Relaxed structures from a DFT study of interstitial H in amorphous In-Ga-Zn oxide (In:Ga:Zn = 1:3:2)

They can include metastable forms and reference structures, such as a clean host or a free molecule. Learned potentials proposed many of the starting structures, and made any amorphous part.

A periodic cell (Ga36HIn12O96Zn24, charge +1), relaxed in r2SCAN:
169
Lattice="12.9185 0 0 0 12.9185 0 0 0 12.9185" pbc="T T T"
O 2.45 2.263 0.057
O 10.743 11.804 0.211
Ga 10.336 4.838 0.291
O 2.089 5.176 0.388
Zn 4.803 8.807 0.495
O 7.152 12.39 0.638
Zn 6.488 1.34 0.66
O 6.679 3.175 0.651
O 4.726 10.893 0.655
Zn 7.404 6.372 0.752
Ga 11.1 1.758 0.891
O 1.336 7.906 0.914
In 2.667 11.311 1.137
O 11.399 3.577 1.185
O 11.496 8.126 1.235
O 0.601 10.788 1.16
O 5.48 5.614 1.417
O 9.154 5.637 1.4
O 8.611 9.847 1.377
Ga 12.117 11.917 1.42
In 9.033 12.081 1.372
O 12.587 0.77 1.46
Zn 1.477 1.578 1.675
Ga 5.745 12.03 1.84
O 9.725 1.147 1.937
Ga 5.621 3.918 2.014
Ga 0.013 7.332 2.064
O 2.643 0.127 2.327
Zn 10.297 9.226 2.268
In 2.269 4.747 2.432
O 7.226 7.404 2.367
O 4.584 8.433 2.374
O 5.938 0.845 2.571
O 0.991 3.137 2.725
O 3.958 3.338 2.678
Ga 12.264 3.966 2.81
O 0.113 5.662 2.769
Ga 5.315 6.809 2.828
Zn 7.232 9.247 2.789
O 11.43 10.828 2.873
O 2.563 10.321 2.997
Zn 8.917 6.501 3.135
O 5.995 10.815 3.183
Zn 2.728 8.182 3.252
O 3.268 6.246 3.423
Zn 0.546 10.271 3.393
O 8.712 11.696 3.407
O 6.671 3.673 3.526
O 0.633 8.323 3.524
Zn 9.989 1.79 3.824
O 9.873 8.106 3.771
Ga 6.702 1.839 3.946
Zn 4.317 10.143 3.889
O 11.011 3.54 4.09
Ga 2.358 12.584 4.081
Ga 10.333 11.594 4.21
Ga 3.721 2.578 4.362
O 5.918 6.367 4.511
O 11.091 0.267 4.575
Zn 7.288 11.264 4.622
O 0.741 11.858 4.607
O 8.292 1.617 4.756
O 8.783 5.375 4.759
O 2.434 1.33 4.864
O 7.378 9.231 4.892
Ga 6.991 4.917 4.969
Zn 0.015 7.328 5.045
O 3.867 8.656 5.025
O 5.285 1.85 5.182
O 3.689 11.736 5.177
Ga 9.165 8.828 5.282
Ga 10.431 4.765 5.418
Zn 3.268 5.69 5.37
O 3.001 3.812 5.511
Ga 12.559 0.005 5.643
O 9.973 10.499 5.643
H 3.159 11.167 5.832
O 11.675 6.092 5.875
In 5.755 8.063 5.895
O 1.545 6.586 6.084
O 6.69 12.274 6.084
Zn 4.769 0.144 6.215
O 12.711 8.873 6.348
Zn 8.027 0.833 6.503
O 12.746 1.57 6.496
O 6.217 4.297 6.489
In 1.833 2.407 6.694
O 4.204 6.672 6.788
In 2.714 8.164 6.793
O 9.451 7.966 6.851
O 2.351 10.288 6.945
O 10.338 3.894 7.045
O 9.76 0.327 7.162
Ga 5.453 2.767 7.156
Zn 0.319 5.513 7.192
O 6.928 6.928 7.199
O 3.888 1.635 7.338
Ga 0.558 10.213 7.333
O 12.449 11.792 7.293
O 5.489 9.655 7.37
In 10.852 1.998 7.647
In 11.397 7.859 7.615
Ga 6.412 11.226 7.612
In 10.143 11.274 7.619
O 6.85 1.701 7.831
O 0.823 3.831 7.832
In 5.475 5.767 8.129
O 4.859 12.218 8.138
Ga 8.28 7.543 8.214
O 8.085 11.05 8.325
Zn 10.57 5.048 8.621
O 10.716 9.546 8.644
O 1.638 1.392 8.719
O 4.883 3.845 8.656
O 12.217 6.33 8.707
In 3.867 10.358 8.659
Zn 0.187 0.072 8.797
Ga 3.396 0.614 8.855
O 3.003 8.44 8.902
O 0.388 9.505 9.094
O 9.173 6.209 9.15
O 12.001 1.587 9.367
O 9.314 2.209 9.406
Ga 0.419 2.941 9.404
O 2.599 11.895 9.435
Ga 7.583 1.646 9.52
O 7.737 8.394 9.761
O 5.412 6.834 9.949
O 11.559 4.026 9.969
Ga 11.732 10.179 10.05
O 10.292 11.673 10.001
Ga 1.62 8.479 10.081
Ga 8.47 11.495 10.075
Ga 4.892 3.143 10.316
O 7.321 0.02 10.37
O 3.934 1.549 10.383
Ga 6.018 8.52 10.435
O 5.221 10.208 10.37
O 12.79 11.8 10.498
Zn 12.733 5.566 10.632
O 6.706 2.843 10.697
Ga 10.452 2.767 10.727
O 1.137 3.932 10.776
Zn 8.33 6.7 10.789
Ga 1.644 11.449 10.923
O 1.205 6.961 11.019
Zn 11.207 12.696 11.379
O 1.875 9.725 11.486
O 4.162 4.245 11.56
O 11.829 9.105 11.558
O 7.893 10.695 11.594
Zn 5.038 6.022 11.71
In 5.978 11.713 11.7
O 7.084 5.619 11.895
O 10.981 1.551 11.995
Ga 7.504 3.839 12.048
O 9.35 3.785 11.98
Ga 3.406 0.993 12.101
Ga 2.399 3.857 12.064
O 11.453 5.955 12.208
O 9.174 7.782 12.217
O 2.316 12.444 12.293
O 3.9 7.442 12.373
Ga 10.978 7.708 12.407
O 6.438 8.454 12.355
O 5.048 0.463 12.617
Ga 2.208 6.883 12.589
Ga 8.111 9.214 12.615
Zn 0.411 9.338 12.803

A periodic cell (Ga36HIn12O96Zn24, charge +1), relaxed in HSE06:
169
Lattice="12.9185 0 0 0 12.9185 0 0 0 12.9185" pbc="T T T"
O 2.464 2.255 0.04
O 10.742 11.819 0.227
Ga 10.331 4.837 0.293
O 2.102 5.168 0.382
Zn 4.798 8.8 0.495
O 7.157 12.378 0.641
Zn 6.453 1.328 0.665
O 6.66 3.166 0.654
O 4.716 10.907 0.677
Zn 7.404 6.347 0.768
Ga 11.097 1.754 0.883
O 1.315 7.891 0.892
O 11.387 3.573 1.186
O 11.49 8.115 1.24
O 0.608 10.8 1.153
In 2.668 11.331 1.153
O 12.584 0.772 1.448
O 5.496 5.611 1.447
O 9.159 5.638 1.404
O 8.622 9.849 1.366
Ga 12.121 11.92 1.424
In 9.033 12.085 1.375
Zn 1.474 1.585 1.659
Ga 5.769 12 1.848
O 9.732 1.137 1.933
Ga 5.617 3.914 2.026
Ga 0.013 7.329 2.061
O 2.623 0.13 2.339
Zn 10.307 9.231 2.269
In 2.267 4.749 2.423
O 7.228 7.412 2.367
O 4.571 8.414 2.372
O 5.941 0.82 2.571
O 0.994 3.148 2.709
O 3.956 3.345 2.693
O 0.108 5.656 2.742
Ga 12.265 3.965 2.801
Ga 5.342 6.82 2.836
Zn 7.285 9.248 2.808
O 11.441 10.832 2.874
O 2.567 10.31 2.984
Zn 8.918 6.501 3.143
O 6.007 10.796 3.192
Zn 2.734 8.165 3.262
O 3.243 6.229 3.439
Zn 0.565 10.27 3.389
O 8.725 11.666 3.399
O 6.67 3.663 3.53
O 0.633 8.314 3.519
Zn 9.987 1.781 3.822
O 9.844 8.127 3.774
Ga 6.692 1.831 3.941
Zn 4.312 10.137 3.879
O 11.018 3.534 4.081
Ga 2.35 12.607 4.093
Ga 10.34 11.582 4.211
Ga 3.717 2.592 4.379
O 5.938 6.374 4.513
O 11.085 0.252 4.589
Zn 7.296 11.259 4.627
O 0.74 11.87 4.603
O 8.281 1.593 4.742
O 8.789 5.356 4.756
O 2.435 1.342 4.88
O 7.385 9.229 4.915
Ga 6.994 4.912 4.968
O 3.886 8.656 5.035
Zn 0.022 7.345 5.065
O 5.28 1.847 5.171
O 3.678 11.745 5.172
Ga 9.168 8.832 5.304
Ga 10.441 4.75 5.413
Zn 3.237 5.693 5.386
O 2.988 3.812 5.528
Ga 12.558 0.003 5.648
O 9.965 10.506 5.652
H 3.159 11.176 5.82
O 11.685 6.073 5.858
In 5.761 8.064 5.899
O 1.543 6.622 6.124
O 6.695 12.269 6.088
Zn 4.775 0.148 6.213
O 12.669 8.889 6.347
Zn 8.032 0.836 6.503
O 12.748 1.567 6.497
O 6.218 4.294 6.483
In 1.828 2.411 6.699
O 4.209 6.672 6.79
In 2.746 8.173 6.806
O 9.456 7.962 6.867
O 2.342 10.273 6.947
O 10.348 3.878 7.038
O 9.766 0.334 7.178
Ga 5.465 2.772 7.168
Zn 0.3 5.514 7.193
O 6.918 6.933 7.202
O 3.904 1.645 7.34
Ga 0.553 10.204 7.331
O 12.459 11.791 7.289
O 5.487 9.659 7.375
In 10.861 1.996 7.65
In 11.395 7.879 7.629
Ga 6.412 11.225 7.613
In 10.139 11.283 7.62
O 6.861 1.71 7.836
O 0.825 3.834 7.833
In 5.473 5.775 8.126
O 4.856 12.218 8.13
Ga 8.277 7.522 8.216
O 8.085 11.065 8.327
Zn 10.547 5.04 8.62
O 10.726 9.57 8.638
O 1.647 1.391 8.696
O 4.91 3.859 8.659
O 12.18 6.334 8.697
In 3.87 10.369 8.661
Zn 0.193 0.076 8.789
Ga 3.4 0.62 8.845
O 3.008 8.463 8.904
O 0.381 9.489 9.087
O 9.131 6.175 9.153
O 12.013 1.593 9.352
O 9.316 2.213 9.415
Ga 0.415 2.949 9.399
O 2.611 11.901 9.439
Ga 7.588 1.651 9.526
O 7.738 8.391 9.752
O 5.422 6.851 9.934
O 11.549 4.023 9.97
O 10.294 11.668 10.013
Ga 1.622 8.481 10.075
Ga 11.737 10.181 10.053
Ga 8.476 11.501 10.075
Ga 4.893 3.144 10.311
O 7.333 0.023 10.369
O 3.923 1.562 10.37
Ga 6.027 8.535 10.428
O 5.232 10.222 10.363
O 12.798 11.798 10.493
Zn 12.722 5.566 10.634
O 6.702 2.84 10.702
Ga 10.441 2.779 10.737
O 1.127 3.922 10.78
Zn 8.317 6.704 10.796
Ga 1.65 11.452 10.92
O 1.214 6.956 11.002
Zn 11.209 12.694 11.386
O 4.15 4.252 11.536
O 1.866 9.727 11.471
O 11.825 9.106 11.56
O 7.888 10.694 11.583
Zn 5.028 6.031 11.68
In 5.991 11.712 11.692
O 7.074 5.612 11.904
O 10.978 1.556 11.989
O 9.336 3.782 11.993
Ga 3.411 0.983 12.082
Ga 7.491 3.834 12.056
Ga 2.399 3.851 12.056
O 11.433 5.96 12.205
O 9.172 7.794 12.209
O 6.432 8.474 12.346
O 2.329 12.435 12.293
O 3.892 7.434 12.374
Ga 10.971 7.714 12.412
O 5.06 0.456 12.566
Ga 2.203 6.874 12.579
Ga 8.108 9.219 12.611
Zn 0.418 9.344 12.799

A periodic cell (Ga36HIn12O96Zn24, charge +1), relaxed in r2SCAN:
169
Lattice="12.9185 0 0 0 12.9185 0 0 0 12.9185" pbc="T T T"
O 2.508 2.326 0.062
O 10.731 11.858 0.226
Ga 10.289 4.865 0.265
O 2.173 5.202 0.386
O 6.703 8.436 0.401
Zn 4.784 8.811 0.495
O 6.592 3.157 0.61
Zn 6.498 1.292 0.659
O 4.697 10.881 0.689
O 7.144 12.313 0.672
Ga 11.022 1.765 0.908
Zn 7.304 6.504 0.913
O 1.414 7.9 1.003
O 0.6 10.823 1.087
O 11.31 3.591 1.186
O 11.516 8.128 1.201
In 2.651 11.354 1.171
O 12.529 0.798 1.44
O 9.153 5.746 1.366
O 8.823 9.884 1.384
Ga 12.119 11.926 1.418
In 9.039 12.086 1.439
Zn 1.419 1.578 1.612
O 5.549 5.657 1.602
Ga 5.761 11.974 1.925
O 9.657 1.168 1.97
Ga 5.65 3.901 2.036
Ga 12.893 7.315 2.076
O 2.532 0.162 2.305
Zn 7.069 9.216 2.317
In 2.195 4.691 2.406
O 4.486 8.314 2.373
Zn 10.385 9.22 2.354
O 5.949 0.813 2.57
O 0.93 3.108 2.697
O 3.965 3.414 2.749
O 0.085 5.622 2.696
Ga 12.208 3.938 2.795
O 7.604 7.438 2.76
Zn 2.56 8.273 2.899
O 11.49 10.854 2.913
Ga 4.845 6.643 2.989
O 2.513 10.263 2.973
O 6.048 10.636 3.139
Zn 9.309 6.447 3.161
O 6.735 3.603 3.504
O 3.072 6.234 3.498
H 7.057 7.08 3.508
O 0.561 8.329 3.526
Zn 0.538 10.305 3.507
O 8.725 11.711 3.476
Zn 9.962 1.74 3.869
O 10.194 8.055 3.884
Ga 6.698 1.775 3.967
Zn 4.225 10.228 4.042
O 11 3.473 4.092
Ga 2.413 12.668 4.106
Ga 10.35 11.574 4.259
Ga 3.709 2.595 4.411
O 6.016 6.353 4.413
O 11.109 0.254 4.602
Zn 7.316 11.04 4.619
O 8.857 5.334 4.746
O 0.81 11.884 4.674
O 3.988 12.009 4.709
O 2.33 1.436 4.847
O 8.271 1.579 4.813
Ga 7.071 4.845 4.923
Zn 12.871 7.381 5.084
O 5.281 1.855 5.201
O 4.076 8.713 5.152
O 7.514 9.156 5.171
Ga 9.309 8.744 5.34
Ga 10.48 4.691 5.446
Zn 3.078 5.673 5.488
O 3.042 3.808 5.62
Ga 12.581 0.011 5.666
O 10.043 10.46 5.685
O 11.789 5.948 5.803
In 5.872 8.014 5.905
O 6.7 12.107 6.084
Zn 4.728 0.003 6.176
O 1.514 6.689 6.183
O 12.63 8.938 6.33
O 6.286 4.202 6.43
Zn 7.986 0.703 6.511
O 12.721 1.559 6.559
In 1.8 2.409 6.727
O 4.252 6.622 6.742
In 2.826 8.191 6.814
O 9.647 7.814 6.882
O 2.349 10.256 7.012
Ga 5.455 2.656 7.079
O 10.337 3.866 7.081
O 7.036 6.803 7.117
O 9.742 0.297 7.175
Zn 0.271 5.493 7.184
O 3.855 1.521 7.302
Ga 0.567 10.221 7.317
O 12.45 11.789 7.327
In 10.127 11.262 7.647
In 10.809 1.964 7.692
Ga 6.418 11.172 7.665
O 6.819 1.604 7.841
In 11.532 7.962 7.795
O 5.614 9.44 7.761
O 0.811 3.846 7.87
In 5.55 5.619 7.981
O 4.851 12.122 8.101
Ga 8.398 7.387 8.153
O 8.082 11.081 8.39
O 4.853 3.755 8.549
Zn 10.561 5.033 8.647
O 10.646 9.57 8.739
In 3.737 10.43 8.705
Zn 0.177 0.089 8.794
O 1.605 1.445 8.76
O 12.197 6.301 8.754
Ga 3.339 0.667 8.87
O 3.034 8.442 8.956
O 0.315 9.416 9.068
O 9.087 6.059 9.222
O 11.973 1.565 9.404
O 9.275 2.194 9.417
Ga 0.364 2.954 9.436
Ga 7.544 1.628 9.539
Ga 5.942 8.638 9.524
O 2.544 11.973 9.476
O 7.752 8.366 9.606
O 5.465 6.846 9.705
O 11.537 4.007 10.002
Ga 1.607 8.486 10.088
Ga 11.705 10.216 10.104
Ga 8.454 11.515 10.142
O 10.269 11.691 10.08
Ga 4.877 3.169 10.254
O 3.93 1.578 10.384
O 5.171 10.141 10.383
O 7.308 0.029 10.457
O 12.773 11.805 10.513
O 6.685 2.908 10.655
Zn 12.736 5.56 10.666
Ga 10.366 2.805 10.751
O 1.107 3.946 10.807
Zn 8.186 6.749 10.777
Ga 1.613 11.493 10.984
O 1.205 6.987 11.072
O 4.147 4.354 11.423
Zn 11.202 12.757 11.396
Zn 5.043 6.154 11.475
O 1.862 9.749 11.473
O 7.771 10.572 11.541
O 11.865 9.099 11.566
In 5.923 11.639 11.733
O 10.89 1.592 12.014
O 9.263 3.845 11.972
Ga 2.435 3.897 12.026
Ga 7.412 3.92 12.043
O 6.986 5.709 11.959
Ga 3.429 1.023 12.114
O 9.208 7.834 12.068
O 11.462 5.95 12.215
O 3.945 7.484 12.318
O 2.312 12.498 12.317
Ga 10.981 7.704 12.374
O 5.061 0.444 12.589
Ga 2.26 6.91 12.6
Ga 8.223 9.236 12.653
Zn 0.426 9.324 12.826

A periodic cell (Ga36HIn12O96Zn24, charge +1), relaxed in HSE06:
169
Lattice="12.9185 0 0 0 12.9185 0 0 0 12.9185" pbc="T T T"
O 2.516 2.318 0.042
O 10.729 11.873 0.244
Ga 10.281 4.866 0.272
O 2.182 5.194 0.38
O 6.707 8.444 0.409
Zn 4.787 8.802 0.506
O 6.581 3.155 0.614
Zn 6.472 1.285 0.662
O 4.688 10.893 0.704
O 7.147 12.307 0.676
Ga 11.022 1.764 0.901
Zn 7.296 6.503 0.915
O 1.405 7.888 0.996
O 0.606 10.838 1.072
O 11.299 3.589 1.19
O 11.517 8.125 1.199
In 2.65 11.37 1.179
O 12.528 0.8 1.431
O 9.152 5.755 1.366
O 8.831 9.889 1.373
Ga 12.123 11.931 1.421
In 9.037 12.091 1.442
Zn 1.419 1.581 1.6
O 5.55 5.652 1.62
Ga 5.773 11.957 1.925
O 9.667 1.159 1.965
Ga 5.647 3.899 2.042
Ga 12.888 7.31 2.074
O 2.519 0.163 2.312
Zn 7.094 9.219 2.317
In 2.197 4.689 2.394
O 4.468 8.298 2.377
Zn 10.392 9.224 2.352
O 5.951 0.796 2.57
O 0.935 3.116 2.682
O 0.083 5.615 2.671
O 3.964 3.416 2.757
Ga 12.212 3.935 2.789
O 7.589 7.434 2.768
Zn 2.545 8.268 2.866
O 11.503 10.858 2.913
Ga 4.837 6.637 2.998
O 2.51 10.257 2.958
O 6.054 10.628 3.142
Zn 9.289 6.447 3.173
O 6.729 3.598 3.507
O 3.069 6.214 3.496
H 7.04 7.079 3.51
O 0.555 8.32 3.522
Zn 0.549 10.305 3.509
O 8.742 11.684 3.467
Zn 9.963 1.733 3.865
O 10.168 8.067 3.882
Ga 6.689 1.772 3.964
Zn 4.212 10.225 4.043
O 11.007 3.469 4.084
Ga 2.41 12.683 4.113
Ga 10.359 11.566 4.257
Ga 3.708 2.607 4.424
O 6.014 6.351 4.416
O 11.106 0.242 4.617
Zn 7.322 11.036 4.621
O 8.859 5.313 4.747
O 0.812 11.894 4.671
O 3.973 12.006 4.714
O 8.262 1.559 4.796
O 2.337 1.443 4.858
Ga 7.07 4.842 4.923
Zn 12.887 7.386 5.104
O 5.279 1.861 5.198
O 4.097 8.727 5.181
O 7.517 9.155 5.189
Ga 10.49 4.677 5.441
Ga 9.31 8.749 5.352
Zn 3.066 5.676 5.495
O 3.022 3.81 5.623
Ga 12.583 0.008 5.671
O 10.041 10.465 5.689
O 11.803 5.926 5.779
In 5.881 8.012 5.904
O 6.709 12.104 6.088
Zn 4.735 0.005 6.17
O 1.523 6.709 6.21
O 12.616 8.933 6.347
O 6.282 4.205 6.426
Zn 7.993 0.709 6.51
O 12.725 1.552 6.562
In 1.796 2.413 6.727
O 4.253 6.622 6.743
In 2.849 8.193 6.829
O 9.645 7.823 6.896
O 2.34 10.238 7.03
Ga 5.467 2.658 7.087
O 10.348 3.852 7.075
O 7.026 6.804 7.118
O 9.748 0.302 7.196
Zn 0.264 5.498 7.188
O 3.869 1.529 7.305
Ga 0.562 10.211 7.328
O 12.461 11.786 7.324
In 10.12 11.268 7.641
In 10.817 1.965 7.697
Ga 6.422 11.171 7.666
O 6.833 1.615 7.846
In 11.522 7.977 7.81
O 5.619 9.446 7.767
O 0.812 3.847 7.866
In 5.544 5.623 7.974
O 4.852 12.115 8.091
Ga 8.388 7.377 8.152
O 8.086 11.088 8.391
O 4.88 3.762 8.553
Zn 10.545 5.026 8.645
O 1.613 1.447 8.743
O 12.172 6.309 8.742
O 10.665 9.599 8.729
In 3.742 10.439 8.705
Zn 0.18 0.097 8.787
Ga 3.34 0.674 8.862
O 3.04 8.461 8.962
O 0.314 9.409 9.075
O 9.066 6.048 9.216
O 11.985 1.577 9.391
O 9.279 2.199 9.427
Ga 0.365 2.961 9.428
Ga 7.551 1.63 9.545
Ga 5.94 8.642 9.517
O 2.559 11.978 9.482
O 7.745 8.358 9.598
O 5.461 6.852 9.691
O 11.529 4.008 10.003
Ga 1.613 8.489 10.088
Ga 11.71 10.225 10.11
Ga 8.458 11.514 10.142
O 10.269 11.68 10.103
Ga 4.881 3.168 10.251
O 3.926 1.586 10.375
O 5.18 10.151 10.377
O 7.317 0.027 10.45
O 12.78 11.809 10.509
O 6.683 2.901 10.664
Zn 12.725 5.56 10.669
Ga 10.36 2.815 10.759
O 1.101 3.942 10.806
Zn 8.188 6.75 10.777
Ga 1.618 11.496 10.98
O 1.211 6.989 11.067
O 4.136 4.353 11.403
Zn 11.199 12.754 11.408
Zn 5.034 6.156 11.456
O 1.854 9.753 11.465
O 7.766 10.573 11.537
O 11.86 9.102 11.568
In 5.933 11.639 11.725
O 10.894 1.598 12.01
O 9.255 3.842 11.985
Ga 2.434 3.892 12.016
Ga 7.405 3.918 12.05
O 6.982 5.704 11.955
Ga 3.435 1.015 12.097
O 9.207 7.848 12.061
O 11.442 5.956 12.215
O 3.94 7.476 12.325
O 2.325 12.491 12.314
Ga 10.974 7.709 12.378
O 5.069 0.435 12.553
Ga 2.257 6.902 12.595
Ga 8.22 9.243 12.652
Zn 0.429 9.329 12.823

A periodic cell (Ga36HIn12O96Zn24, charge -1), relaxed in r2SCAN:
169
Lattice="12.9185 0 0 0 12.9185 0 0 0 12.9185" pbc="T T T"
O 2.472 2.254 0.066
Ga 10.332 4.815 0.247
O 4.492 10.618 0.273
O 10.665 11.757 0.293
O 2.058 5.133 0.368
Zn 4.714 8.724 0.388
O 6.7 3.11 0.638
Zn 6.47 1.255 0.658
Zn 7.421 6.318 0.758
O 6.96 12.254 0.831
Ga 10.965 1.737 0.88
O 1.318 7.876 0.875
O 11.373 3.547 1.147
O 0.602 10.786 1.144
In 2.737 11.324 1.174
O 11.473 8.114 1.254
O 12.452 0.775 1.414
O 5.518 5.538 1.411
O 9.182 5.6 1.391
O 8.556 9.798 1.431
Ga 12.107 11.893 1.447
In 8.915 12.041 1.424
Zn 1.334 1.594 1.588
O 9.617 1.149 1.962
Ga 5.694 3.849 2.038
H 4.222 12.602 1.976
Ga 0.019 7.364 2.082
O 2.121 0.043 2.347
O 4.766 8.376 2.308
Zn 10.267 9.225 2.285
Ga 5.678 12.242 2.261
In 2.286 4.742 2.41
O 7.299 7.332 2.386
O 6.288 1.06 2.688
O 0.977 3.162 2.667
O 4.008 3.345 2.722
O 0.109 5.667 2.729
Zn 6.958 9.175 2.719
Ga 12.252 3.982 2.757
Ga 5.364 6.732 2.811
O 11.452 10.805 2.912
O 2.603 10.201 2.964
Zn 8.988 6.502 3.118
Zn 2.887 8.236 3.196
O 5.974 10.764 3.288
O 3.282 6.263 3.383
Zn 0.635 10.3 3.412
O 0.628 8.338 3.527
O 8.72 11.73 3.479
O 6.758 3.803 3.565
Zn 10.02 1.757 3.843
O 9.982 8.067 3.796
Ga 6.857 2.022 4.101
O 11.026 3.539 4.057
Ga 2.326 12.727 4.138
Zn 4.184 10.37 4.2
Ga 10.351 11.558 4.241
Ga 3.769 2.644 4.428
O 5.9 6.374 4.534
O 11.111 0.237 4.596
Zn 7.322 11.151 4.681
O 0.795 11.831 4.74
O 2.348 1.513 4.832
O 8.838 5.432 4.787
O 3.925 12.146 4.783
O 8.421 1.8 4.95
O 7.42 9.15 4.903
Ga 7.048 5.009 5.034
Zn 0.011 7.36 5.036
O 3.89 8.668 5.015
O 5.354 1.97 5.255
Zn 3.284 5.748 5.342
Ga 9.202 8.765 5.279
Ga 10.47 4.753 5.403
O 3.095 3.879 5.603
O 9.953 10.468 5.674
Ga 12.558 12.894 5.698
O 11.732 6.056 5.849
In 5.771 8.091 5.884
O 1.551 6.611 6.084
O 6.743 12.249 6.113
Zn 4.774 0.13 6.2
O 12.651 8.899 6.325
O 12.724 1.566 6.515
O 6.319 4.313 6.548
Zn 8.031 0.799 6.561
In 1.834 2.429 6.705
O 4.227 6.697 6.786
In 2.73 8.177 6.795
O 9.505 7.905 6.852
O 10.374 3.887 7.031
O 2.326 10.241 6.998
Ga 5.456 2.771 7.137
O 9.769 0.282 7.196
Zn 0.32 5.505 7.16
O 6.956 6.937 7.169
O 3.856 1.619 7.32
O 5.476 9.672 7.335
Ga 0.546 10.205 7.322
O 12.413 11.771 7.348
In 10.836 1.979 7.627
In 11.437 7.874 7.656
Ga 6.394 11.233 7.653
In 10.098 11.23 7.662
O 0.825 3.837 7.843
O 6.814 1.673 7.855
In 5.506 5.752 8.094
O 4.829 12.225 8.121
Ga 8.315 7.508 8.202
O 8.054 11.052 8.391
O 4.845 3.843 8.618
Zn 10.564 5.024 8.617
In 3.838 10.352 8.636
O 1.592 1.369 8.71
O 12.207 6.297 8.697
O 10.654 9.505 8.691
Zn 0.147 0.047 8.848
Ga 3.367 0.597 8.831
O 3.013 8.407 8.925
O 0.314 9.423 9.064
O 9.146 6.148 9.157
O 11.965 1.585 9.383
O 9.293 2.233 9.355
Ga 0.409 2.918 9.399
Ga 7.575 1.62 9.532
O 2.583 11.887 9.453
O 7.784 8.382 9.738
O 5.476 6.801 9.912
O 11.551 4.008 9.975
Ga 1.595 8.459 10.055
Ga 11.706 10.15 10.068
O 10.256 11.621 10.058
O 5.306 10.193 10.245
Ga 8.419 11.495 10.151
O 3.839 1.593 10.337
Ga 4.877 3.123 10.275
Ga 6.054 8.505 10.382
O 7.354 0.048 10.452
O 12.769 11.767 10.525
Zn 12.717 5.543 10.62
Ga 10.451 2.713 10.689
O 6.693 2.866 10.651
O 1.125 3.898 10.778
Zn 8.324 6.693 10.795
O 1.176 6.931 10.983
Ga 1.644 11.448 10.959
O 1.835 9.701 11.442
O 4.16 4.225 11.527
Zn 11.156 12.605 11.465
O 11.821 9.09 11.578
Zn 5.07 5.981 11.664
O 7.859 10.702 11.686
O 9.344 3.757 11.949
O 7.096 5.584 11.897
In 5.859 11.561 11.859
O 10.864 1.485 11.985
Ga 2.409 3.826 12.045
Ga 7.497 3.798 12.036
Ga 3.407 0.982 12.071
O 11.442 5.949 12.186
O 9.17 7.773 12.224
O 3.868 7.315 12.322
O 6.443 8.378 12.299
O 2.27 12.483 12.308
O 5.096 0.519 12.441
Ga 10.972 7.7 12.431
Ga 2.163 6.831 12.555
Ga 8.079 9.18 12.657
Zn 0.424 9.347 12.807
